Relaxed point defects in GaAlAsP (R3m)

Each is one defect in a periodic cell, named by the atoms that it adds and removes. Nearby atoms may have rearranged, and its site needn't be the most stable one. Unless it was free, the lattice is the bulk crystal's, which may come from another functional.

One interstitial H atom (Al12As12Ga12HP12, charge +1), loosely relaxed in r2SCAN:
49
Lattice="-7.875 2.2733 -6.4316 -1.9688 -7.9566 -6.4316 -9.8438 1.1367 6.4316" pbc="T T T"
Al -9.844 -3.39 -9.749
As -11.812 -4.523 -8.904
As -7.874 -4.53 -8.915
Ga -11.894 -4.416 -6.467
Ga -7.794 -4.431 -6.483
Ga -9.839 -1.093 -6.456
Ga -15.744 -4.53 -6.446
P -13.772 -5.659 -5.685
P -5.899 -5.647 -5.691
P -15.743 -2.26 -5.689
P -11.812 -2.198 -5.672
P -7.848 -2.2 -5.708
P -9.842 1.166 -5.679
P -9.848 -5.331 -5.626
Al -7.87 -2.295 -3.356
Al -13.772 -5.663 -3.318
Al -9.847 -5.688 -3.26
Al -5.908 -5.663 -3.326
Al -15.743 -2.263 -3.321
Al -11.82 -2.256 -3.307
Al -3.93 -2.259 -3.32
Al -13.793 1.143 -3.295
Al -9.868 1.161 -3.311
Al -5.876 1.151 -3.312
As -7.864 -6.811 -2.471
As -13.779 -3.396 -2.47
As -9.844 -3.395 -2.474
As -5.9 -3.392 -2.475
As -1.967 -3.394 -2.47
As -15.745 0.005 -2.462
As -11.813 0.016 -2.468
As -7.873 -0.005 -2.527
As -3.92 0.012 -2.473
Ga -7.866 -0.51 -0.174
Ga -11.811 -6.812 -0.01
Ga -9.865 -3.456 -0.017
Ga -13.774 -3.381 -0.021
Ga -5.902 -3.417 -0.025
Ga -15.717 0.048 -0.011
Ga -11.817 0.031 -0.03
Ga -3.915 0.045 -0.035
H -7.938 1.404 0.098
P -11.83 -4.547 0.746
P -13.768 -1.11 0.748
P -9.887 -1.183 0.759
P -5.852 -1.15 0.763
P -15.739 2.307 0.752
Al -9.833 -1.139 3.135
As -9.848 1.137 3.962

One interstitial H atom (Al12As12Ga12HP12, charge -1), loosely relaxed in r2SCAN:
49
Lattice="-7.875 2.2733 -6.4316 -1.9688 -7.9566 -6.4316 -9.8438 1.1367 6.4316" pbc="T T T"
Al -9.901 -3.415 -9.733
As -11.945 -4.459 -8.967
As -7.91 -4.568 -8.948
Ga -11.797 -4.526 -6.515
Ga -7.857 -4.538 -6.489
Ga -15.73 -4.542 -6.403
Ga -13.717 -1.103 -6.367
Ga -9.803 -1.115 -6.442
P -13.747 -5.664 -5.675
P -9.832 -5.679 -5.733
P -5.876 -5.655 -5.746
P -15.715 -2.254 -5.673
P -11.758 -2.267 -5.658
P -7.831 -2.264 -5.746
P -9.807 1.152 -5.679
H -7.693 -4.443 -3.911
Al -6.189 -5.457 -3.404
Al -7.819 -2.642 -3.405
Al -13.737 -5.656 -3.309
Al -9.764 -5.638 -3.347
Al -15.77 -2.286 -3.313
Al -11.783 -2.247 -3.295
Al -3.85 -2.225 -3.307
Al -13.741 1.147 -3.295
Al -5.939 1.086 -3.301
Al -9.77 1.176 -3.289
As -13.767 -3.377 -2.475
As -1.908 -3.402 -2.47
As -7.863 -0.165 -2.536
As -15.712 -0.006 -2.474
As -11.759 0.029 -2.467
As -3.898 0.046 -2.47
As -7.897 -6.851 -2.4
As -9.883 -3.415 -2.398
As -5.753 -3.325 -2.353
Ga -7.846 -0.002 -0.085
Ga -11.785 -6.808 -0.031
Ga -13.747 -3.395 -0.022
Ga -9.831 -3.399 0.031
Ga -15.718 0.02 -0.022
Ga -11.778 0.015 -0.009
Ga -3.893 0.018 -0.011
P -11.801 -4.537 0.761
P -13.748 -1.118 0.752
P -9.805 -1.121 0.758
P -5.871 -1.095 0.774
P -15.732 2.277 0.761
Al -9.796 -1.114 3.123
As -9.795 1.163 3.946

One interstitial H atom (Al12As12Ga12HP12, atomic moments summing to 0.4 μB), loosely relaxed in r2SCAN:
49
Lattice="-7.875 2.2733 -6.4316 -1.9688 -7.9566 -6.4316 -9.8438 1.1367 6.4316" pbc="T T T"
Al -9.855 -3.385 -9.748
As -11.822 -4.514 -8.902
As -7.867 -4.507 -8.921
Ga -11.861 -4.47 -6.46
Ga -7.812 -4.446 -6.48
Ga -15.737 -4.504 -6.445
Ga -9.852 -1.111 -6.447
P -13.772 -5.653 -5.687
P -5.901 -5.64 -5.699
P -15.749 -2.237 -5.69
P -11.811 -2.236 -5.677
P -7.857 -2.212 -5.707
P -9.841 1.157 -5.692
P -9.828 -5.398 -5.619
Al -13.768 -5.649 -3.32
Al -9.838 -5.634 -3.252
Al -5.905 -5.637 -3.33
Al -15.74 -2.236 -3.327
Al -11.814 -2.244 -3.312
Al -7.869 -2.234 -3.338
Al -3.928 -2.243 -3.323
Al -13.776 1.175 -3.316
Al -9.868 1.173 -3.326
Al -5.873 1.178 -3.33
As -7.866 0.063 -2.555
As -7.858 -6.783 -2.471
As -13.78 -3.378 -2.471
As -5.896 -3.367 -2.48
As -1.968 -3.383 -2.465
As -15.74 0.038 -2.478
As -11.815 0.033 -2.462
As -3.919 0.033 -2.475
As -9.839 -3.354 -2.449
Ga -7.882 -0.949 -0.355
Ga -13.79 -3.37 -0.018
Ga -9.898 -3.431 0.012
Ga -5.896 -3.391 -0.02
Ga -11.835 0.027 -0.012
Ga -3.911 0.045 -0.023
Ga -15.744 0.051 -0.024
H -7.838 1.265 0.294
P -13.796 -1.1 0.743
P -15.732 2.318 0.738
P -11.861 -4.559 0.752
P -9.931 -1.167 0.773
P -5.826 -1.13 0.762
Al -9.843 -1.114 3.125
As -9.837 1.162 3.966
Ga -9.848 1.138 6.424

One interstitial Li atom (Al12As12Ga12LiP12, charge -1), loosely relaxed in r2SCAN:
49
Lattice="-7.875 2.2733 -6.4316 -1.9688 -7.9566 -6.4316 -9.8438 1.1367 6.4316" pbc="T T T"
Al -9.839 -3.392 -9.757
As -11.799 -4.506 -8.874
As -7.879 -4.532 -8.867
Ga -15.757 -4.574 -6.397
Ga -11.86 -4.599 -6.409
Ga -7.888 -4.574 -6.401
Ga -4.001 -4.595 -6.442
Ga -9.705 -1.15 -6.338
P -13.8 -5.707 -5.667
P -9.856 -5.683 -5.675
P -5.929 -5.722 -5.665
P -7.769 -2.308 -5.657
P -9.789 1.172 -5.668
P -15.85 -2.318 -5.643
P -11.932 -2.34 -5.614
Al -3.912 -2.229 -3.454
Al -13.775 -5.674 -3.314
Al -5.912 -5.695 -3.312
Al -9.819 -5.645 -3.315
Al -15.756 -2.276 -3.287
Al -11.839 -2.267 -3.274
Al -7.871 -2.223 -3.3
Al -13.743 1.147 -3.325
Al -9.817 1.188 -3.309
Al -5.86 1.165 -3.323
As -13.789 -3.411 -2.458
As -9.819 -3.369 -2.466
As -5.913 -3.39 -2.501
As -1.892 -3.364 -2.517
As -15.727 0.02 -2.493
As -11.765 0.029 -2.477
As -7.842 0.048 -2.473
As -3.917 -0.006 -2.453
As -7.874 -6.816 -2.44
Li -3.921 -3.448 -1.189
Ga -9.889 -3.393 0.004
Ga -15.762 0.021 -0.048
Ga -11.79 -0.007 -0.013
Ga -7.877 0.002 -0.033
Ga -3.922 -0.036 0.037
Ga -6.128 -3.421 0.06
P -11.854 -4.549 0.748
P -13.787 -1.156 0.663
P -9.805 -1.115 0.722
P -5.913 -1.143 0.741
P -15.743 2.271 0.746
Al -9.796 -1.079 3.086
As -9.815 1.177 3.96
Ga -9.835 1.13 6.411

One interstitial Li atom (Al25As25Ga25LiP25, charge +1), relaxed in r2SCAN:
101
Lattice="-9.8438 -5.6833 6.4316 0 11.3666 6.4316 -9.8438 5.6833 -6.4316" pbc="T T T"
Al -11.812 4.546 -3.252
Al -7.869 4.548 -3.293
Al -9.839 7.961 -3.293
As -13.791 3.405 -2.458
As -9.835 3.404 -2.458
As -11.813 6.831 -2.458
As -7.872 6.822 -2.456
As -5.896 3.414 -2.448
As -9.836 10.237 -2.447
Ga -19.638 0.029 0.04
Ga -15.74 0.006 0.005
Ga -11.813 0.005 -0.003
Ga -7.886 0.006 0.005
Ga -3.989 0.03 0.039
Ga -17.708 3.417 0.005
Ga -13.777 3.412 0
Ga -9.848 3.412 0.001
Ga -5.918 3.417 0.005
Ga -15.746 6.817 -0.003
Ga -11.812 6.815 0
Ga -7.879 6.818 -0.003
Ga -13.781 10.216 0.006
Ga -9.843 10.216 0.005
Ga -11.813 13.58 0.039
Ga -7.866 13.633 0.004
P -15.745 2.276 0.763
P -11.812 2.274 0.76
P -7.88 2.276 0.763
P -3.94 2.294 0.769
P -13.78 5.683 0.76
P -9.844 5.683 0.76
P -5.909 5.688 0.759
P -11.812 9.086 0.764
P -7.872 9.088 0.759
P -9.828 12.49 0.77
Al -13.782 -1.127 3.123
Al -9.844 -1.127 3.122
Al -5.914 -1.135 3.139
Al -15.749 2.274 3.129
Al -11.813 2.274 3.125
Al -7.877 2.275 3.129
Al -3.944 2.278 3.139
Al -1.969 5.637 3.112
Al -17.712 5.678 3.124
Al -13.781 5.683 3.125
Al -9.845 5.683 3.125
Al -5.913 5.679 3.123
Al -15.743 9.089 3.123
Al -11.812 9.092 3.13
Al -7.882 9.089 3.124
Al -3.98 9.068 3.092
Al -13.784 12.496 3.139
Al -9.841 12.495 3.139
Al -5.945 12.527 3.112
As -11.813 -2.256 3.983
As -7.886 -2.269 3.984
As -13.781 1.14 3.97
As -9.845 1.14 3.97
As -5.91 1.139 3.976
As -15.748 4.547 3.971
As -11.813 4.547 3.966
As -7.877 4.548 3.97
As -3.945 4.554 3.985
As -17.706 7.949 3.984
As -5.919 7.949 3.984
As -1.969 7.929 3.961
As -13.78 7.955 3.97
As -9.845 7.955 3.97
As -15.754 11.356 3.984
As -11.812 11.364 3.976
As -7.871 11.356 3.984
As -3.96 11.38 3.961
Li -1.956 10.237 4.84
Ga -11.813 -2.261 6.435
Ga -13.789 1.135 6.418
Ga -9.835 1.134 6.418
Ga -15.756 4.541 6.419
Ga -11.812 4.547 6.412
Ga -7.868 4.54 6.418
Ga -13.779 7.966 6.417
Ga -9.846 7.966 6.417
Ga -5.916 7.95 6.435
P -9.842 -3.391 7.2
P -11.812 0.015 7.184
P -7.871 0.004 7.191
P -13.78 3.411 7.173
P -9.844 3.41 7.173
P -5.908 3.405 7.191
P -15.737 6.813 7.183
P -11.812 6.82 7.172
P -7.888 6.813 7.182
P -3.953 6.807 7.201
P -17.701 10.221 7.201
P -13.776 10.232 7.19
P -9.849 10.231 7.19
P -5.924 10.222 7.2
P -1.97 10.229 7.229
Al -9.801 3.384 9.523
Al -7.835 6.844 9.542
Al -11.814 6.872 9.522
As -9.82 5.698 10.392

One interstitial O atom (Al12As12Ga12OP12, charge -2), loosely relaxed in r2SCAN:
49
Lattice="-7.875 2.2733 -6.4316 -1.9688 -7.9566 -6.4316 -9.8438 1.1367 6.4316" pbc="T T T"
Ga -9.798 -5.66 -12.797
Al -9.834 -3.449 -9.721
As -11.808 -4.589 -8.912
As -7.839 -4.529 -8.902
Ga -11.806 -4.535 -6.458
Ga -15.732 -4.53 -6.45
Ga -7.866 -4.545 -6.44
Ga -9.845 -1.175 -6.351
P -13.767 -5.659 -5.749
P -9.837 -5.683 -5.68
P -15.727 -2.269 -5.681
P -9.833 1.135 -5.665
P -5.901 -5.672 -5.639
P -11.827 -2.286 -5.646
P -7.857 -2.28 -5.64
Al -3.548 -2.053 -3.417
Al -9.775 -5.649 -3.303
Al -5.866 -5.604 -3.273
Al -11.876 -2.344 -3.282
Al -7.784 -2.285 -3.273
Al -15.678 -2.236 -3.281
Al -13.873 1.112 -3.281
Al -9.914 1.089 -3.308
Al -5.933 1.158 -3.288
As -7.82 -6.809 -2.477
As -13.791 -3.624 -2.542
As -9.805 -3.375 -2.477
As -5.732 -3.312 -2.51
As -11.886 -0.044 -2.494
As -7.904 0.014 -2.475
As -15.937 0.091 -2.541
As -1.989 -3.563 -2.313
As -4.076 0.054 -2.314
Ga -13.796 -3.435 -0.097
Ga -5.891 -3.404 -0.066
Ga -15.774 -0.004 -0.097
Ga -9.812 -3.412 -0.018
Ga -11.823 -0.011 0.001
Ga -7.86 -0.008 -0.021
Ga -3.963 0.01 0.081
P -13.828 -1.168 0.657
P -9.813 -1.147 0.684
P -11.802 -4.512 0.777
P -5.92 -1.145 0.785
P -15.715 2.261 0.779
O -11.827 -0.012 2.533
Al -10.264 -0.908 3.021
Al -11.821 1.791 3.022
As -9.697 1.217 4.089

One interstitial O atom (Al12As12Ga12OP12), loosely relaxed in r2SCAN:
49
Lattice="-7.875 2.2733 -6.4316 -1.9688 -7.9566 -6.4316 -9.8438 1.1367 6.4316" pbc="T T T"
Al -9.862 -3.398 -9.776
As -7.844 -4.535 -9.066
As -11.865 -4.535 -9.035
Ga -7.831 -4.53 -6.666
Ga -11.876 -4.529 -6.616
Ga -9.848 -1.162 -6.458
Ga -15.711 -4.578 -6.38
Ga -5.912 -1.158 -6.447
Ga -7.9 2.253 -6.362
P -9.844 -5.662 -6.121
P -13.737 -5.704 -5.668
P -5.947 -5.682 -5.746
P -15.722 -2.269 -5.707
P -11.806 -2.31 -5.701
P -7.883 -2.323 -5.724
P -9.869 1.105 -5.682
O -9.791 -5.429 -4.561
Al -5.974 -5.666 -3.38
Al -15.703 -2.262 -3.367
Al -13.748 -5.694 -3.3
Al -11.797 -2.31 -3.315
Al -7.886 -2.327 -3.349
Al -3.929 -2.282 -3.33
Al -13.786 1.135 -3.316
Al -9.869 1.11 -3.332
Al -5.892 1.107 -3.343
Al -9.836 -5.659 -2.871
As -7.875 -0.033 -2.555
As -13.775 -3.421 -2.474
As -5.897 -3.414 -2.493
As -1.961 -3.413 -2.477
As -15.74 -0.015 -2.47
As -11.82 -0.024 -2.473
As -3.922 -0.009 -2.486
As -7.826 -6.863 -2.375
As -9.836 -3.328 -2.319
Ga -7.877 -0.051 -0.117
Ga -13.791 -3.419 -0.02
Ga -5.887 -3.415 -0.033
Ga -11.815 -0.015 -0.017
Ga -3.944 -0.015 -0.031
Ga -9.84 -3.358 0.089
P -11.824 -4.538 0.746
P -13.781 -1.147 0.741
P -5.916 -1.138 0.734
P -15.744 2.249 0.742
P -9.831 -1.091 0.797
Al -9.825 -1.12 3.156
As -9.876 1.11 4.083

One interstitial Cl atom (Al12As12ClGa12P12, charge -1), relaxed in r2SCAN:
49
Lattice="-7.875 2.2733 -6.4316 -1.9688 -7.9566 -6.4316 -9.8438 1.1367 6.4316" pbc="T T T"
Al -9.832 -3.434 -9.721
As -11.802 -4.569 -8.925
As -7.857 -4.539 -8.886
Ga -3.972 -4.577 -6.463
Ga -15.741 -4.529 -6.468
Ga -11.8 -4.506 -6.483
Ga -5.945 -1.16 -6.464
Ga -7.882 -4.555 -6.43
Ga -19.621 -4.514 -6.376
Ga -9.85 -1.164 -6.359
Ga -13.788 -1.14 -6.428
P -13.76 -5.59 -5.766
P -9.85 -5.688 -5.697
P -15.752 -2.281 -5.681
P -11.827 -2.273 -5.657
P -9.815 1.147 -5.684
P -5.918 -5.687 -5.648
P -7.88 -2.288 -5.649
Al -13.778 -5.748 -3.306
Al -9.795 -5.661 -3.322
Al -5.888 -5.673 -3.293
Al -15.74 -2.273 -3.31
Al -11.833 -2.312 -3.307
Al -7.854 -2.27 -3.294
Al -3.908 -2.261 -3.278
Al -13.822 1.131 -3.307
Al -9.858 1.123 -3.339
Al -5.918 1.153 -3.287
As -11.833 -0.016 -2.555
As -7.849 -6.821 -2.483
As -13.79 -3.45 -2.476
As -9.827 -3.395 -2.484
As -15.785 0.004 -2.476
As -7.885 0.012 -2.491
As -5.901 -3.411 -2.441
As -1.974 -3.532 -2.324
As -4.042 0.048 -2.324
Ga -11.805 -0.002 -0.116
Ga -9.818 -3.419 -0.037
Ga -7.834 -0.012 -0.05
Ga -3.958 0.003 0.071
P -13.875 -1.196 0.684
P -9.749 -1.174 0.665
P -11.802 -4.509 0.778
P -5.912 -1.148 0.775
P -15.709 2.256 0.78
Cl -11.822 -0.009 2.387
Al -9.893 -1.109 3.125
As -9.718 1.203 4.077

One interstitial Cl atom (Al12As12ClGa12P12, charge +1), loosely relaxed in r2SCAN:
49
Lattice="-7.875 2.2733 -6.4316 -1.9688 -7.9566 -6.4316 -9.8438 1.1367 6.4316" pbc="T T T"
Al -9.891 -3.409 -9.784
As -7.971 -4.602 -8.9
As -11.849 -4.521 -8.907
Ga -15.761 -4.585 -6.451
Ga -11.799 -4.528 -6.461
Ga -7.891 -4.559 -6.448
Ga -9.808 -1.112 -6.441
Ga -13.765 -1.126 -6.255
P -13.753 -5.652 -5.719
P -9.848 -5.687 -5.702
P -5.912 -5.672 -5.673
P -15.802 -2.304 -5.682
P -11.776 -2.264 -5.698
P -7.865 -2.29 -5.673
P -9.8 1.157 -5.722
Cl -5.258 -3.035 -3.705
Al -3.356 -1.938 -3.568
Al -5.928 1.094 -3.351
Al -9.776 1.173 -3.373
Al -6.061 -5.913 -3.303
Al -9.905 -5.72 -3.345
Al -13.755 -5.614 -3.345
Al -15.867 -2.34 -3.312
Al -8.15 -2.296 -3.303
Al -11.904 -2.246 -3.339
Al -13.803 1.043 -3.339
As -11.741 0.04 -2.589
As -8.026 -6.973 -2.46
As -10.052 -3.466 -2.459
As -13.852 -3.369 -2.484
As -1.87 -3.432 -2.468
As -15.75 -0.082 -2.483
As -7.869 -0.047 -2.475
As -3.905 0.096 -2.468
As -6.617 -3.822 -2.085
Ga -11.654 0.09 -0.18
Ga -11.794 -6.81 -0.059
Ga -13.763 -3.378 -0.031
Ga -9.88 -3.401 -0.019
Ga -15.714 -0.003 -0.03
Ga -7.851 -0.001 -0.029
Ga -3.894 0.012 -0.01
P -13.588 -1.025 0.529
P -11.827 -4.546 0.727
P -9.801 -1.13 0.714
P -5.879 -1.109 0.734
P -15.758 2.259 0.728
Al -9.771 -1.15 3.087
As -9.882 1.114 3.932

One interstitial Cl atom (Al12As12ClGa12P12, atomic moments summing to 0.6 μB), loosely relaxed in r2SCAN:
49
Lattice="-7.875 2.2733 -6.4316 -1.9688 -7.9566 -6.4316 -9.8438 1.1367 6.4316" pbc="T T T"
Al -9.887 -3.398 -9.777
As -7.994 -4.619 -8.869
As -11.85 -4.511 -8.922
Ga -15.763 -4.568 -6.458
Ga -11.79 -4.511 -6.471
Ga -9.799 -1.113 -6.45
Ga -7.891 -4.558 -6.426
Ga -13.788 -1.14 -6.296
P -9.85 -5.688 -5.692
P -5.897 -5.658 -5.671
P -13.742 -5.641 -5.73
P -7.854 -2.281 -5.675
P -11.775 -2.248 -5.712
P -9.788 1.163 -5.735
P -15.826 -2.321 -5.609
Cl -5.299 -2.982 -3.657
Al -3.414 -1.964 -3.606
Al -13.739 -5.608 -3.355
Al -11.914 -2.237 -3.357
Al -13.802 1.026 -3.359
Al -9.753 1.179 -3.388
Al -6.051 -5.824 -3.295
Al -9.889 -5.713 -3.329
Al -15.898 -2.361 -3.268
Al -8.061 -2.344 -3.293
Al -5.914 1.085 -3.342
As -11.72 0.052 -2.617
As -8.007 -6.997 -2.479
As -13.851 -3.365 -2.482
As -10.061 -3.441 -2.481
As -1.876 -3.41 -2.482
As -15.75 -0.085 -2.485
As -7.857 -0.065 -2.487
As -3.879 0.094 -2.476
As -6.912 -4.009 -1.926
Ga -11.628 0.104 -0.211
Ga -11.78 -6.805 -0.057
Ga -13.756 -3.356 -0.027
Ga -9.865 -3.417 -0.028
Ga -15.692 -0.008 -0.03
Ga -7.835 -0.001 -0.037
Ga -3.886 0.027 -0.014
P -13.545 -1.001 0.495
P -11.826 -4.54 0.731
P -9.788 -1.132 0.702
P -5.865 -1.116 0.717
P -15.749 2.255 0.734
Al -9.768 -1.144 3.076
As -9.87 1.117 3.933

One interstitial C atom (Al12As12CGa12P12, charge +2), loosely relaxed in r2SCAN:
49
Lattice="-7.875 2.2733 -6.4316 -1.9688 -7.9566 -6.4316 -9.8438 1.1367 6.4316" pbc="T T T"
Al -9.9 -3.378 -9.673
As -7.869 -4.508 -8.93
As -11.822 -4.548 -8.762
Ga -7.399 -4.275 -6.568
Ga -15.82 -4.509 -6.474
Ga -13.784 -1.193 -6.429
Ga -9.87 -1.112 -6.42
Ga -7.918 2.275 -6.399
Ga -11.948 -4.502 -6.285
P -9.188 -6.062 -6.223
P -15.764 -2.264 -5.666
P -13.888 -5.669 -5.63
P -5.8 -5.703 -5.61
P -11.809 -2.229 -5.607
P -7.869 -2.194 -5.642
P -9.862 1.14 -5.62
C -10.356 -5.423 -5.281
Al -13.854 -5.662 -3.265
Al -10.029 -5.592 -3.287
Al -7.879 -2.324 -3.284
Al -3.956 -2.263 -3.28
Al -15.713 -2.229 -3.311
Al -5.9 1.144 -3.295
Al -13.844 1.178 -3.252
Al -9.913 1.169 -3.252
Al -5.925 -5.692 -3.227
Al -11.852 -2.211 -3.246
As -7.989 -6.747 -2.514
As -7.908 0.005 -2.492
As -13.789 -3.394 -2.419
As -5.906 -3.411 -2.431
As -1.997 -3.386 -2.42
As -9.887 -3.35 -2.416
As -15.781 0.018 -2.421
As -3.981 0 -2.419
As -11.872 0.054 -2.416
Ga -7.921 -0.524 -0.123
Ga -9.883 -3.452 0.041
Ga -13.712 -3.373 0.023
Ga -11.863 0.037 0.014
Ga -3.931 -0.007 0.004
Ga -15.73 0.059 0.026
P -11.821 -4.57 0.819
P -9.939 -1.175 0.805
P -5.87 -1.195 0.804
P -13.795 -1.113 0.791
P -15.778 2.311 0.774
Al -9.869 -1.129 3.178
As -9.934 1.14 4.014

One interstitial C atom (Al12As12CGa12P12, charge +4), loosely relaxed in r2SCAN:
49
Lattice="-7.875 2.2733 -6.4316 -1.9688 -7.9566 -6.4316 -9.8438 1.1367 6.4316" pbc="T T T"
Al -9.859 -3.46 -9.746
As -11.831 -4.567 -8.938
As -7.886 -4.549 -8.906
Ga -10.171 -0.987 -6.622
Ga -8.141 -4.702 -6.538
Ga -15.748 -4.476 -6.465
Ga -11.848 -4.543 -6.495
Ga -13.774 -1.137 -6.292
P -9.984 -5.766 -5.669
P -13.815 -5.637 -5.692
P -9.828 1.139 -5.681
P -5.926 -5.195 -5.625
P -7.473 -2.53 -5.622
P -4.356 -2.513 -5.614
P -15.736 -2.271 -5.603
P -11.796 -2.322 -5.635
C -5.907 -3.402 -5.539
Al -13.746 -5.69 -3.333
Al -9.865 -5.697 -3.308
Al -11.743 -2.307 -3.277
Al -9.881 1.115 -3.31
Al -13.776 1.212 -3.282
Al -5.956 1.152 -3.311
Al -5.906 -5.608 -3.197
Al -15.746 -2.27 -3.236
Al -7.811 -2.311 -3.192
Al -3.984 -2.299 -3.202
As -7.877 -6.769 -2.471
As -13.749 -3.42 -2.527
As -9.799 -3.44 -2.467
As -1.94 -3.437 -2.544
As -15.742 0.035 -2.522
As -11.857 -0.024 -2.496
As -7.901 -0.006 -2.507
As -3.945 0.038 -2.54
As -5.884 -3.397 -2.266
Ga -3.966 -0.38 -0.192
Ga -11.419 0.227 -0.179
Ga -13.525 -3.533 -0.148
Ga -7.888 -0.034 -0.066
Ga -15.733 0.289 -0.144
Ga -9.777 -3.447 -0.031
P -9.82 -1.191 0.738
P -11.702 -4.604 0.763
P -5.94 -1.104 0.791
P -15.749 2.404 0.765
Al -9.831 -1.107 3.097
As -9.852 1.129 3.956
Ga -9.843 1.142 6.362

One interstitial C atom (Al12As12CGa12P12, atomic moments summing to 1 μB), loosely relaxed in r2SCAN:
49
Lattice="-7.875 2.2733 -6.4316 -1.9688 -7.9566 -6.4316 -9.8438 1.1367 6.4316" pbc="T T T"
Al -9.857 -3.421 -9.652
As -7.791 -4.534 -8.994
As -11.806 -4.561 -8.711
Ga -7.573 -4.511 -6.576
Ga -15.858 -4.512 -6.497
Ga -9.836 -1.14 -6.41
Ga -5.909 -1.141 -6.422
P -9.462 -5.866 -6.287
Ga -7.935 2.271 -6.346
Ga -11.991 -4.48 -6.183
P -7.861 -2.325 -5.702
P -15.731 -2.249 -5.703
P -13.956 -5.653 -5.628
P -5.778 -5.717 -5.633
P -11.827 -2.188 -5.622
P -9.866 1.119 -5.59
C -10.563 -5.348 -5.09
Al -15.685 -2.248 -3.356
Al -13.851 -5.673 -3.261
Al -5.894 -5.723 -3.253
Al -7.877 -2.369 -3.347
Al -3.935 -2.277 -3.287
Al -11.817 -2.203 -3.259
Al -5.913 1.118 -3.321
Al -13.824 1.182 -3.285
Al -10.085 -5.573 -3.233
Al -9.861 1.147 -3.221
As -7.876 -0.093 -2.562
As -7.999 -6.738 -2.539
As -5.89 -3.431 -2.461
As -13.758 -3.394 -2.428
As -1.966 -3.403 -2.429
As -9.869 -3.334 -2.368
As -15.755 0.001 -2.445
As -3.98 -0.012 -2.416
As -11.856 0.063 -2.403
Ga -7.817 -0.221 -0.135
Ga -13.701 -3.403 0.031
Ga -5.894 -3.412 -0.019
Ga -11.831 0.044 0.036
Ga -3.93 -0.027 0.026
Ga -9.838 -3.363 0.075
P -15.794 2.271 0.75
P -11.78 -4.544 0.833
P -5.883 -1.185 0.781
P -13.776 -1.127 0.782
P -9.84 -1.078 0.8
Al -9.844 -1.108 3.172
As -9.953 1.126 4.091

One interstitial C atom (Al12As12CGa12P12, charge -2), loosely relaxed in r2SCAN:
49
Lattice="-7.875 2.2733 -6.4316 -1.9688 -7.9566 -6.4316 -9.8438 1.1367 6.4316" pbc="T T T"
Al -9.866 -3.397 -9.78
As -11.822 -4.551 -8.925
As -7.934 -4.596 -8.903
Ga -11.753 -4.462 -6.462
Ga -9.975 -1.086 -6.521
Ga -15.773 -4.767 -6.411
Ga -7.955 -4.604 -6.438
Ga -13.909 -1.222 -6.429
Ga -4.171 -4.37 -6.33
Ga -6.043 -1.449 -6.339
P -9.871 -5.744 -5.69
P -6.019 -5.741 -5.654
P -13.631 -5.584 -5.707
P -15.832 -2.41 -5.671
P -8.132 -2.337 -5.687
P -11.872 -2.235 -5.693
P -9.851 1.164 -5.735
C -4.592 -2.597 -5.516
Al -4.108 -2.339 -3.587
Al -9.811 1.136 -3.39
Al -13.833 -5.758 -3.347
Al -9.87 -5.747 -3.319
Al -5.974 -5.718 -3.293
Al -15.793 -2.338 -3.312
Al -11.868 -2.329 -3.319
Al -7.965 -2.33 -3.325
Al -5.915 1.078 -3.336
Al -13.815 1.049 -3.247
As -2.088 -3.374 -2.567
As -11.739 -0.025 -2.557
As -9.906 -3.472 -2.457
As -3.985 -0.113 -2.463
As -7.886 -0.044 -2.474
As -7.912 -6.902 -2.438
As -13.832 -3.451 -2.418
As -5.99 -3.448 -2.44
As -15.786 -0.09 -2.393
Ga -11.377 0.104 -0.156
Ga -11.825 -6.801 -0.009
Ga -9.889 -3.485 0.005
Ga -7.783 -0.063 -0.01
Ga -4.005 -0.039 -0.016
P -11.913 -4.479 0.729
P -15.841 2.133 0.732
P -9.68 -1.211 0.752
P -5.898 -1.225 0.805
P -13.336 0.008 0.839
Al -9.862 -1.185 3.125
As -9.871 1.1 3.955

One interstitial C atom (Al12As12CGa12P12, charge -1, atomic moments summing to 0.5 μB), loosely relaxed in r2SCAN:
49
Lattice="-7.875 2.2733 -6.4316 -1.9688 -7.9566 -6.4316 -9.8438 1.1367 6.4316" pbc="T T T"
Al -9.874 -3.408 -9.778
As -11.832 -4.556 -8.928
As -7.94 -4.597 -8.908
Ga -11.757 -4.463 -6.47
Ga -9.95 -1.094 -6.527
Ga -15.769 -4.688 -6.416
Ga -7.949 -4.618 -6.449
Ga -13.886 -1.211 -6.418
Ga -4.138 -4.398 -6.334
Ga -6.046 -1.407 -6.312
P -6.006 -5.754 -5.679
P -9.873 -5.739 -5.693
P -13.647 -5.579 -5.703
P -15.828 -2.375 -5.669
P -8.101 -2.351 -5.694
P -11.857 -2.236 -5.691
P -9.834 1.15 -5.736
C -4.542 -2.593 -5.511
Al -4.182 -2.387 -3.507
Al -9.816 1.134 -3.384
Al -5.983 -5.754 -3.316
Al -13.829 -5.727 -3.329
Al -9.877 -5.743 -3.324
Al -15.806 -2.333 -3.308
Al -11.875 -2.323 -3.314
Al -7.983 -2.329 -3.326
Al -13.828 1.053 -3.256
Al -5.927 1.083 -3.338
As -2.1 -3.383 -2.571
As -9.921 -3.47 -2.459
As -3.987 -0.114 -2.494
As -11.755 -0.02 -2.549
As -7.891 -0.05 -2.476
As -7.928 -6.901 -2.442
As -6.039 -3.493 -2.432
As -13.843 -3.434 -2.411
As -15.796 -0.092 -2.376
Ga -11.342 0.12 -0.161
Ga -11.815 -6.806 -0.025
Ga -9.896 -3.471 -0.004
Ga -7.779 -0.052 -0.015
Ga -3.973 -0.055 -0.035
P -11.905 -4.494 0.731
P -15.815 2.156 0.732
P -9.673 -1.209 0.763
P -5.889 -1.218 0.792
P -13.328 -0.032 0.841
Al -9.869 -1.185 3.137
As -9.879 1.102 3.951
